Relaxed structures: amorphous As32Se58Te10

A learned potential made each cell by melting and quenching, and DFT then relaxed it at 0 K.

A cell of the glass, with its volume free (As32Se58Te10), relaxed in r2SCAN+rVV10:
100
Lattice="14.4134 0 0 0 14.4134 0 0 0 14.4134" pbc="T T T"
Se 10.989 7.674 0.032
Se 6.812 14.226 0.161
Se 3.133 1.02 0.491
As 3.972 11.812 0.586
Se 5.322 4.687 0.739
Te 3.64 6.595 0.838
As 0.991 14.405 0.826
Se 10.768 11.062 1.161
Se 5.392 10.328 1.841
As 11.828 6.293 1.857
Se 11.536 1.776 2.04
Se 14.32 10.595 2.008
As 4.478 0.008 2.243
Se 9.724 5.051 2.335
Se 1.789 3.818 2.43
As 7.911 8.187 2.373
Te 1.805 12.176 2.528
Se 5.98 1.769 2.802
As 7.029 11.83 2.813
Te 12.3 12.001 3.006
Se 0.624 7.429 3.06
Se 9.657 1.19 3.241
As 0.341 2.188 3.446
Se 12.628 3.357 3.444
Se 5.905 7.085 3.376
Se 11.465 7.769 3.738
Se 8.377 10.064 3.794
As 9.256 6.787 3.937
As 2.013 5.646 3.997
Se 3.063 0.431 4.274
Se 10.046 13.508 4.33
Se 5.807 12.554 4.811
Te 3.361 9.865 5.015
Se 13.888 13.793 5.031
As 5.008 1.599 5.053
Te 1.015 8.553 5.34
As 5.687 8.443 5.363
Se 4.071 3.754 5.56
Se 0.371 4.941 5.676
Se 0.864 2.661 5.762
As 6.222 4.769 5.969
As 11.654 14.168 6.122
Se 10.687 4.599 6.255
As 7.208 12.347 6.794
As 7.81 1.693 6.881
Se 5.035 6.683 6.899
Se 11.27 11.948 7.03
As 0.206 12.789 7.132
As 11.427 8.079 7.257
Se 2.329 13.897 7.523
Se 9.841 6.298 7.643
Se 12.198 3.513 7.722
Se 6.237 14.38 7.718
Se 5.436 10.993 7.784
Se 6.816 3.548 8.05
Se 9.556 0.982 8.411
Te 13.673 7.425 8.598
Se 13.324 14.283 8.617
Se 10.443 9.323 9.042
Se 3.33 4.762 9.147
As 10.334 3.135 9.21
As 11.829 12.509 9.355
Se 0.853 2.385 9.48
Se 7.133 8.085 9.461
As 1.791 0.176 9.798
Se 3.556 9.318 9.891
Se 13.737 11.168 9.943
As 5.915 10.126 10.011
Se 8.292 12.143 10.056
Se 3.931 1.17 10.394
As 12.641 9.031 10.41
As 6.396 13.562 10.59
As 2.658 3.221 10.845
Te 4.57 6.424 10.868
Se 11.411 2.111 11.091
Se 11.39 5.904 11.112
Se 7.632 1.05 11.314
Te 2.753 11.192 11.438
Se 6.126 4.461 11.471
As 12.894 4.012 11.63
Se 8.197 8.013 11.572
Te 1.389 6.661 11.731
Se 10.671 10.493 12.218
As 13.876 14.404 12.201
Se 0.115 8.704 12.251
As 9.182 12.363 12.313
Te 6.053 8.046 13.063
As 5.843 12.593 13.109
As 6.247 1.74 13.196
Se 0.287 1.9 13.33
As 10.44 5.59 13.31
Se 0.931 12.838 13.368
Se 7.571 11.028 13.496
As 7.042 5.336 13.555
Se 11.922 13.848 13.603
Se 2.99 10.008 13.732
As 12.309 11.48 13.769
Se 12.35 4.147 13.956
Se 7.986 3.022 14.137
Se 1.556 5.605 14.094

A cell of the glass, with its volume free (As32Se58Te10), relaxed in r2SCAN+rVV10:
100
Lattice="14.2861 0 0 0 14.2861 0 0 0 14.2861" pbc="T T T"
As 1.879 5.559 0.462
Se 4.308 2.096 0.61
Se 11.495 6.615 0.583
As 3.35 9.145 0.744
As 6.378 3.278 0.75
Se 12.38 2.646 1.037
Se 1.299 7.878 0.952
As 10.8 0.783 1.056
Se 1.423 0.271 1.5
Te 10.053 8.358 1.639
Se 12.33 13.249 1.59
Se 8.822 11.935 1.922
Se 4.742 7.839 2.252
Se 12.022 9.858 2.408
Se 0.862 4.649 2.466
As 4.187 0.475 2.609
As 6.646 9.361 2.561
Se 0.885 11.027 2.7
As 10.956 11.954 3.087
Se 9.957 1.444 3.244
Se 5.462 11.349 3.237
As 11.608 3.216 3.256
Se 7.542 5.535 3.441
As 0.695 13.177 3.472
Se 6.544 0.429 3.63
As 1.79 6.558 3.721
Se 3.6 2.377 3.938
As 7.442 12.537 3.909
Se 13.775 7.14 4.22
Se 13.566 2.269 4.378
As 6.923 3.479 4.556
As 8.86 7.182 4.68
Se 2.906 13.268 4.703
Se 7.21 8.939 4.899
Se 2.987 9.022 5.079
Te 13.744 9.343 5.58
As 2.467 1.116 5.689
Se 2.612 5.405 5.734
As 4.413 7.111 5.753
Se 8.825 2.87 5.902
As 12.624 1.68 6.541
As 13.966 4.844 6.524
Se 11.44 8.682 6.52
Se 5.621 3.798 6.632
Se 11.495 4.912 6.611
As 12.08 12.24 6.796
Se 13.83 13.901 6.941
Te 8.536 6.264 7.18
As 1.832 9.012 7.207
Se 6.657 12.111 7.173
Se 2.192 11.372 7.479
Se 3.911 0.441 7.563
As 7.291 2.45 7.737
Se 10.317 13.589 7.811
Se 0.005 2.766 7.868
Se 4.437 7.766 8.032
As 11.699 6.75 8.143
Se 14.115 6.452 8.287
As 8.803 11.731 8.263
Se 13.049 10.79 8.527
Te 7.291 8.211 8.687
Se 3.005 1.641 9.397
Se 8.247 3.985 9.385
As 0.764 11.934 9.374
As 5.722 12.544 9.384
Te 4.599 5.106 9.621
Se 11.445 2.544 9.654
Se 9.587 9.005 10.014
Se 5.21 10.275 10.122
Se 7.981 12.772 10.31
As 9.256 2.082 10.537
Se 4.796 2.649 10.543
Se 1.623 10.006 10.543
As 12.642 0.618 10.572
Se 2.539 5.933 10.768
Se 11.369 5.305 11.099
Se 13.272 8.305 11.247
As 11.243 11.757 11.248
Te 1.136 3.698 11.486
As 8.186 9.953 11.779
Te 7.134 5.92 12.013
Se 4.859 13.807 11.966
Se 10.851 14.063 11.968
Te 2.19 0.091 12.26
Te 11.042 7.436 12.295
As 4.277 10.782 12.303
Se 13.344 12.003 12.413
Se 13.862 1.49 12.458
As 0.22 9.901 12.533
Se 3.954 8.396 12.8
Te 9.476 3.206 12.896
As 7.111 2.067 13.03
Se 10.063 10.754 13.104
Se 0.034 5.149 13.253
Se 7.834 7.965 13.391
Se 5.394 5.067 13.646
Se 6.129 11.026 13.885
Se 7.763 0.006 14.069
As 5.517 13.396 14.242
Se 1.909 12.793 14.274

A cell of the glass, with its volume free (As32Se58Te10), relaxed in r2SCAN+rVV10:
100
Lattice="14.3682 0 0 0 14.3682 0 0 0 14.3682" pbc="T T T"
Se 1.651 13.877 0.302
As 3.284 12.069 0.616
Se 5.051 8.961 0.716
Se 13.446 1.846 0.787
Se 12.297 8.213 1.068
As 7.396 3.318 1.189
As 9.143 6.852 1.573
Se 11.224 11.919 1.65
As 13.126 10.382 1.747
As 11.355 1.247 1.767
Se 1.203 4.981 1.824
Te 1.361 7.541 1.777
Se 7.054 5.602 1.954
As 4.144 7.193 2.108
Se 4.514 13.53 2.093
Se 1.934 10.873 2.223
Se 10.365 3.435 2.373
Se 8.348 8.854 2.622
Se 5.851 2.317 2.759
Se 8.182 13.348 2.76
As 6.124 12.078 3.137
Se 1.982 2.198 3.39
As 13.54 14.016 3.625
Se 12.138 4.235 3.699
As 2.01 12.486 4.023
Se 4.778 8.419 4.053
As 1.532 4.443 4.151
Se 0.688 8.163 4.3
Se 11.552 10.034 4.405
Se 11.358 0.125 4.622
Te 7.606 2.474 4.635
Se 3.866 5.016 4.6
As 9.523 8.728 4.727
Se 0.586 1.147 4.969
Se 14.13 12.113 4.955
As 8.112 14.065 5.03
As 12.783 8.045 5.154
Se 5.906 13.179 5.28
Se 7.661 5.899 5.394
Se 3.242 11.111 5.498
Se 8.233 10.546 5.602
As 3.37 7.135 5.677
As 12.231 2.989 5.806
As 9.771 5.543 6.529
As 6.562 8.937 6.638
Se 9.927 3.139 6.698
Te 5.858 2.659 6.814
Se 13.227 4.973 6.809
Se 11.389 13.459 6.768
Se 14.066 8.839 6.951
Se 2.113 3.165 7.328
Se 3.175 14.034 7.271
Se 4.637 6.964 7.673
As 7.669 5.82 7.799
Te 1.886 11.88 7.787
Se 6.554 0.48 7.925
Se 5.691 10.769 7.995
Te 13.265 0.226 8.083
Se 8.026 8.139 8.35
As 14.331 3.662 8.548
As 2.136 1.245 8.771
Te 3.598 9.663 8.869
Se 9.856 11.436 9.009
As 8.74 0.766 9.053
Te 12.03 8.092 9.089
Se 1.014 5.462 9.735
Se 8.237 12.888 9.874
As 11.73 1.254 10.069
Se 4.066 1.769 10.141
Se 11.739 3.589 10.057
Se 13.092 10.136 10.245
As 8.412 3.997 10.592
As 11.588 12.039 10.586
Te 1.438 12.764 10.64
Se 6.121 4.875 10.707
Se 9.941 7.496 10.65
Se 8 1.662 11.152
As 13.608 5.811 11.344
Te 4.078 11.545 11.315
Se 5.711 8.263 11.443
Se 13.407 0.841 11.772
Se 2.674 2.439 11.894
Te 6.79 10.503 11.887
Se 0.433 7.662 12.406
As 2.609 0.081 12.547
Se 10.436 11.512 12.629
As 10.503 6.474 12.733
Se 4.842 13.717 12.72
Se 9.239 4.352 12.817
As 3.854 8.322 13.039
As 12.505 2.705 13.057
Se 14.264 4.342 13.148
As 6.08 5.369 13.054
Se 3.692 5.937 13.147
As 12.784 8.846 13.101
Se 5.727 3.098 13.843
Se 8.876 7.883 13.786
Se 14.085 10.74 13.833
As 11.803 13.011 13.948
Se 10.13 0.507 14.22

A cell of the glass, with its volume free (As32Se58Te10), relaxed in r2SCAN+rVV10:
100
Lattice="14.3785 0 0 0 14.3785 0 0 0 14.3785" pbc="T T T"
As 0.09 14.07 0.016
As 1.263 2.9 0.321
Se 8.972 7.088 0.298
Te 5.245 7.786 0.353
Se 10.526 9.984 0.477
Se 7.104 5.665 0.606
Se 6.756 9.705 0.733
Se 1.025 8.534 1.035
Se 4.839 0.265 1.102
Se 2.749 11.58 1.087
As 11.979 4.773 1.273
Se 3.527 5.31 1.252
As 0.806 6.253 1.877
Se 8.269 12.402 1.988
Se 12.726 6.845 2.107
As 9.465 2.356 2.397
As 2.782 9.51 2.362
Se 0.708 2.954 2.656
As 10.06 10.878 2.66
Se 11.73 1.601 2.803
As 11.38 13.566 2.787
Se 4.526 1.765 2.906
Se 10.159 4.626 2.869
As 2.195 1.06 3.048
Se 4.568 6.393 3.024
Te 6.956 5.302 3.316
As 8.638 8.868 3.285
As 13.608 10.841 3.324
As 6.339 11.777 3.36
Se 13.7 13.22 3.478
Se 2.842 12.39 4.201
As 1.504 10.412 4.365
Se 8.438 2.193 4.582
Se 7.32 10.164 4.845
Se 10.215 13.347 4.892
Se 9.859 7.613 4.971
Se 6.143 13.568 5.055
Se 1.752 1.368 5.371
Te 1.186 6.985 5.391
Se 12.358 10.536 5.396
Se 0.121 4.687 5.522
As 12.2 8.15 5.461
As 10.416 1.252 5.632
Se 4.026 4.248 5.885
Se 4.832 7.899 5.931
As 2.603 13.631 6.286
Te 6.406 5.013 6.519
Se 11.23 4.555 6.619
As 3.243 6.344 6.908
As 6.712 12.419 7.088
Se 0.57 12.678 7.09
As 4.9 1.42 7.189
Se 4.663 11.1 7.448
Se 9.214 0.508 7.62
Se 6.848 2.745 7.727
As 13.382 4.744 7.709
Se 11.961 8.136 7.915
Se 13.92 2.393 8.007
As 5.357 8.919 8.11
Se 7.754 9.227 8.052
Se 11.152 13.553 8.073
Te 14.079 9.393 8.526
Te 9.527 5.015 8.556
Se 5.899 14.106 8.609
As 2.41 3.843 8.941
Se 3.351 1.623 9.077
Se 1.414 7.611 9.185
As 0.827 13.4 9.421
As 10.495 2.779 9.568
Se 4.261 5.118 9.951
Se 8.299 8.007 9.952
Se 2.268 11.54 10.042
Se 13.174 12.31 10.158
As 13.86 2.252 10.448
As 11.519 14.127 10.37
As 5.525 3.241 10.736
Se 12.231 3.994 10.808
Se 9.589 12.774 10.754
Se 6.54 11.102 11.04
Se 1.36 3.623 11.094
Se 8.863 2.39 11.297
Te 7.71 4.675 11.33
Te 1.642 8.023 11.725
As 7.567 9.162 12.038
Se 5.691 7.644 12.121
Se 12.294 9.749 12.125
Se 5.585 14.283 12.107
As 1.496 11.434 12.329
Te 13.394 7.487 12.389
Se 1.621 13.86 12.541
Se 4.508 3.112 12.947
As 6.747 12.384 13.1
Se 9.098 12.957 13.087
Se 3.625 10.85 13.406
Te 10.563 5.522 13.461
As 6.106 1.51 13.806
Se 13.634 1.885 13.759
Se 12.347 13.064 13.775
Se 0.479 5.116 14.112
As 12.755 10.708 14.32

A cell of the glass, with its volume free (As32Se58Te10), relaxed in r2SCAN+rVV10:
100
Lattice="14.4461 0 0 0 14.4461 0 0 0 14.4461" pbc="T T T"
Se 7.15 5.62 0.177
Se 8.201 12.865 0.197
As 5.326 4.016 0.321
As 12.332 13.126 0.299
Se 1.445 13.129 0.47
As 6.79 0.341 0.584
As 6.901 10.901 0.79
Se 3.826 5.792 1.138
As 11.764 1.831 1.19
Se 11.371 4.224 1.176
Se 8.578 1.853 1.253
As 5.766 7.222 1.345
Se 14.058 1.664 2.012
As 2.107 8.192 1.965
Se 9.384 8.966 2.205
Se 11.677 11.827 2.24
Se 5.54 2.973 2.549
Te 12.552 7.808 2.589
As 3.14 2.993 2.733
Se 2.596 0.663 2.884
Te 0.464 6.383 2.958
As 8.855 6.649 3.042
Se 1.003 10.097 2.99
As 2.997 11.465 3.108
As 8.942 0.875 3.421
Se 11.311 1.335 3.477
Se 6.551 6.778 3.65
Se 5.744 13.289 3.716
Se 4.616 9.754 3.758
Te 13.552 12.637 3.81
Se 12.119 4.721 4.415
Se 7.913 10.531 4.611
As 3.862 0.002 4.83
Se 8.733 2.777 4.894
Se 2.839 3.7 5.078
As 12.008 7.031 5.061
Se 9.575 7.245 5.25
As 5.737 11.344 5.199
Se 2.527 12.477 5.284
Se 11.159 10.431 5.838
Te 6.451 2.374 5.934
Se 1.612 1.944 6.043
Te 2.602 8.452 6.247
As 12.511 12.438 6.211
Se 10.792 14.131 6.189
Se 12.4 3.931 6.606
As 9.07 11.36 6.594
Te 6.726 14.328 7.017
As 10.212 4.382 7.578
Se 4.394 9.082 7.9
Se 0.739 7.797 7.95
As 2.774 2.073 8.223
Se 8.325 9.727 8.264
Se 10.341 6.678 8.411
Se 1.122 11.432 8.406
Se 4.143 5.456 8.464
As 5.875 7.113 8.462
As 10.568 0.212 8.555
Se 0.832 3.473 8.691
Se 12.94 0.096 8.854
Se 6.749 11.305 8.943
As 5.64 3.655 9.142
As 3.07 12.589 9.187
Se 1.782 0.214 9.38
Se 11.261 3.334 9.439
Se 7.278 0.455 9.512
As 12.357 8.943 9.547
Se 10.232 12.475 9.51
Se 7.572 4.987 9.573
Se 12.354 6.545 9.644
As 1.569 9.36 9.604
As 8.051 12.808 10.455
As 9.376 3.095 10.923
Se 6.145 7.437 10.891
Se 10.477 9.347 11.139
Se 14.101 9.306 11.13
Se 4.379 3.333 11.239
Te 0.422 3.817 11.152
Te 13.048 0.872 11.356
Se 2.791 11.925 11.513
Se 1.749 6.077 11.609
As 4.92 1.042 11.798
Se 4.349 8.613 11.857
As 4.981 10.964 11.95
Se 10.621 1.115 11.991
Se 9.725 4.978 12.376
Se 7.066 1.477 12.883
As 11.752 9.803 13.116
Se 10.951 12.026 13.11
As 1.678 0.357 13.214
As 11.886 4.366 13.265
Se 12.771 6.617 13.281
Se 7.566 9.477 13.343
As 0.723 6.21 13.776
Se 14.214 11.957 13.786
Se 3.842 1.043 13.967
Te 9.677 8.282 14.223
Se 1.218 8.521 14.167
Te 0.559 2.561 14.296
Se 4.699 11.332 14.337

A cell of the glass, with its volume free (As32Se58Te10), relaxed in r2SCAN+rVV10:
100
Lattice="14.4752 0 0 0 14.4752 0 0 0 14.4752" pbc="T T T"
As 12.398 12.158 0.014
Se 11.947 6.148 0.34
Te 10.139 9.485 0.405
As 4.653 3.893 0.547
Se 3.563 7.052 0.676
Se 13.036 14.334 0.861
Se 4.352 11.386 1.031
As 13.23 4.27 1.198
Se 8.58 5.958 1.19
As 2.114 10.452 1.279
Se 10.827 11.551 1.757
Se 7.457 12.879 1.948
As 6.56 6.294 2.508
Se 9.919 1.04 2.569
Se 0.512 11.747 2.576
Se 0.125 5.563 2.736
Se 2.65 2.543 2.814
Se 5.539 4.106 2.806
As 1.267 0.624 3.021
Se 2.337 8.852 3.048
As 9.857 6.538 3.147
As 5.453 12.088 3.075
Se 13.772 2.011 3.344
As 9.033 3.177 3.419
Se 11.116 4.434 3.396
Se 4.421 14.29 3.447
Se 7.106 9.567 3.482
Se 13.213 8.556 3.626
As 8.071 14.432 3.704
As 0.871 3.728 4.067
As 0.563 10.007 4.285
As 11.546 13.514 4.422
Se 7.949 5.992 4.556
As 11.388 9.84 4.571
As 3.005 12.89 4.818
Se 4.798 6.656 5.224
Se 9.35 12.966 5.203
Se 1.411 0.088 5.421
Se 2.488 6.882 5.5
Se 12.625 11.643 5.57
Te 6.36 8.873 5.683
Se 9.233 2.797 5.805
Se 13.195 3.98 6.145
Se 12.251 0.473 6.266
Se 6.161 0.409 6.43
Te 6.766 2.867 6.421
As 13.332 6.346 6.633
Se 10.972 6.738 6.614
Te 3.876 10.011 6.616
Te 2.999 4.463 6.911
Se 11.23 9.056 6.891
Se 4.22 12.497 6.915
As 10.257 0.387 7.596
Te 0.595 3.608 8.036
As 0.949 9.108 8.434
Se 3.744 2.345 8.513
Se 7.89 5.83 8.643
Se 7.816 12.224 8.652
As 11.484 2.151 8.941
Se 13.797 5.74 8.989
Te 10.332 12.666 9.044
Te 6.659 14.455 8.969
As 7.208 8.074 9.184
Se 1.435 11.23 9.363
Se 13.502 0.873 9.485
Se 2.6 7.65 9.463
As 4.6 4.151 9.854
As 9.944 6.168 9.958
Te 13.468 8.446 10.195
Se 9.297 8.459 10.364
As 4.12 9.289 10.358
Se 6.647 3.312 10.819
Se 12.592 10.78 10.83
Se 10.121 1.811 10.867
Se 5.698 7.555 10.982
Se 14.315 2.475 11.1
As 2.206 1.782 11.373
As 0.392 10.987 11.581
Se 3.053 4.007 11.747
Se 4.018 12.996 11.844
Se 0.452 13.399 11.906
Se 7.392 0.048 12.085
As 11.099 3.683 12.091
Se 9.388 5.385 12.161
Se 7.208 11.019 12.203
As 5.657 1.721 12.31
Se 3.291 9.629 12.605
Se 10.87 13.175 12.913
As 13.579 6.321 13.032
As 2.393 7.442 13.059
As 6.026 12.87 13.236
As 12.11 0.745 13.264
As 2.259 13.368 13.515
Se 0.324 4.383 13.729
Se 2.226 1.295 13.758
Se 0.343 8.122 14.111
Se 10.648 2.53 14.169
Se 5.469 6.045 14.175
Te 7.468 9.609 14.314
Se 6.487 2.458 14.456
